Relaxed structures: P-62m TaN(10-10) on Pnma CaZrO3(100)

6 cells of TaN(10-10) on 2 of CaZrO3(100), with [0001] along [001]; the film is strained by +2.7% and −4.1% in the plane and +0.0% along its normal. The learned potential PET-MAD placed the film on the substrate, for up to three pairs of terminations. DFT then relaxed up to 6 Å on each side of the interface, with the rest of the substrate held and the rest of the film rigid, and the same atoms of each slab alone.

The strained slab of P-62m TaN(10-10) alone (54 N and 54 Ta atoms), relaxed in r2SCAN+rVV10:
108
Lattice="5.572 0 0 0 15.9971 0 0 0 25.6" pbc="T T F"
N 0.162 1.177 6.587
N 2.948 1.177 6.587
N 0.162 6.509 6.587
N 2.948 6.509 6.587
N 0.162 11.842 6.587
N 2.948 11.842 6.587
Ta 1.555 2.524 6.917
Ta 4.341 2.524 6.917
Ta 1.555 7.857 6.917
Ta 4.341 7.856 6.917
Ta 1.555 13.189 6.917
Ta 4.341 13.189 6.917
Ta 0.162 0.046 8.25
Ta 2.948 0.046 8.25
Ta 2.948 5.378 8.25
N 0.162 3.337 8.324
N 2.948 3.337 8.324
Ta 0.162 5.378 8.25
N 0.162 8.669 8.324
N 2.948 8.669 8.324
Ta 0.162 10.711 8.25
Ta 2.948 10.711 8.25
N 0.162 14.002 8.324
N 2.948 14.002 8.324
Ta 1.555 2.747 9.819
Ta 4.341 2.747 9.819
Ta 1.555 8.079 9.819
Ta 4.341 8.079 9.819
Ta 1.555 13.412 9.819
Ta 4.341 13.412 9.819
N 0.162 1.105 10.032
N 2.948 1.105 10.032
N 0.162 6.437 10.032
N 2.948 6.437 10.032
N 0.162 11.77 10.032
N 2.948 11.77 10.032
N 0.162 3.796 11.057
N 2.948 3.796 11.057
N 0.162 9.129 11.057
N 2.948 9.129 11.057
N 0.162 14.461 11.057
N 2.948 14.461 11.057
Ta 1.555 0.076 11.286
Ta 4.341 0.076 11.286
Ta 1.555 5.408 11.286
Ta 4.341 5.408 11.286
Ta 1.555 10.741 11.286
Ta 4.341 10.741 11.286
N 0.161 0.677 12.8
N 2.947 0.677 12.8
Ta 0.163 2.724 12.798
Ta 2.949 2.724 12.798
N 0.161 6.009 12.8
N 2.947 6.009 12.8
Ta 0.163 8.056 12.798
Ta 2.949 8.056 12.798
N 0.161 11.341 12.8
N 2.947 11.341 12.8
Ta 0.163 13.389 12.798
Ta 2.949 13.389 12.798
Ta 1.555 0.077 14.309
Ta 4.341 0.077 14.309
Ta 1.555 5.409 14.309
Ta 4.341 5.409 14.309
Ta 1.555 10.742 14.309
Ta 4.341 10.742 14.309
N 0.162 3.789 14.54
N 2.948 3.789 14.54
N 0.162 9.122 14.54
N 2.948 9.122 14.54
N 0.162 14.454 14.54
N 2.948 14.454 14.54
N 0.162 1.117 15.567
N 2.948 1.117 15.567
N 0.162 6.449 15.567
N 2.948 6.449 15.567
N 0.162 11.781 15.567
N 2.948 11.781 15.567
Ta 1.555 2.739 15.776
Ta 4.341 2.739 15.776
Ta 1.555 8.071 15.776
Ta 4.341 8.071 15.776
Ta 1.555 13.403 15.776
Ta 4.341 13.403 15.776
Ta 0.164 0.03 17.324
Ta 2.95 0.03 17.324
N 0.161 3.311 17.311
N 2.947 3.311 17.311
Ta 0.164 5.362 17.324
Ta 2.95 5.362 17.324
N 0.161 8.643 17.311
N 2.947 8.643 17.311
Ta 0.164 10.694 17.324
Ta 2.95 10.694 17.324
N 0.161 13.975 17.311
N 2.947 13.975 17.311
Ta 1.555 2.476 18.665
Ta 4.341 2.476 18.665
Ta 1.555 7.809 18.665
Ta 4.341 7.809 18.665
Ta 1.555 13.141 18.665
Ta 4.341 13.141 18.665
N 0.163 1.091 18.973
N 2.949 1.091 18.973
N 0.163 6.423 18.973
N 2.949 6.423 18.973
N 0.163 11.756 18.973
N 2.949 11.756 18.973
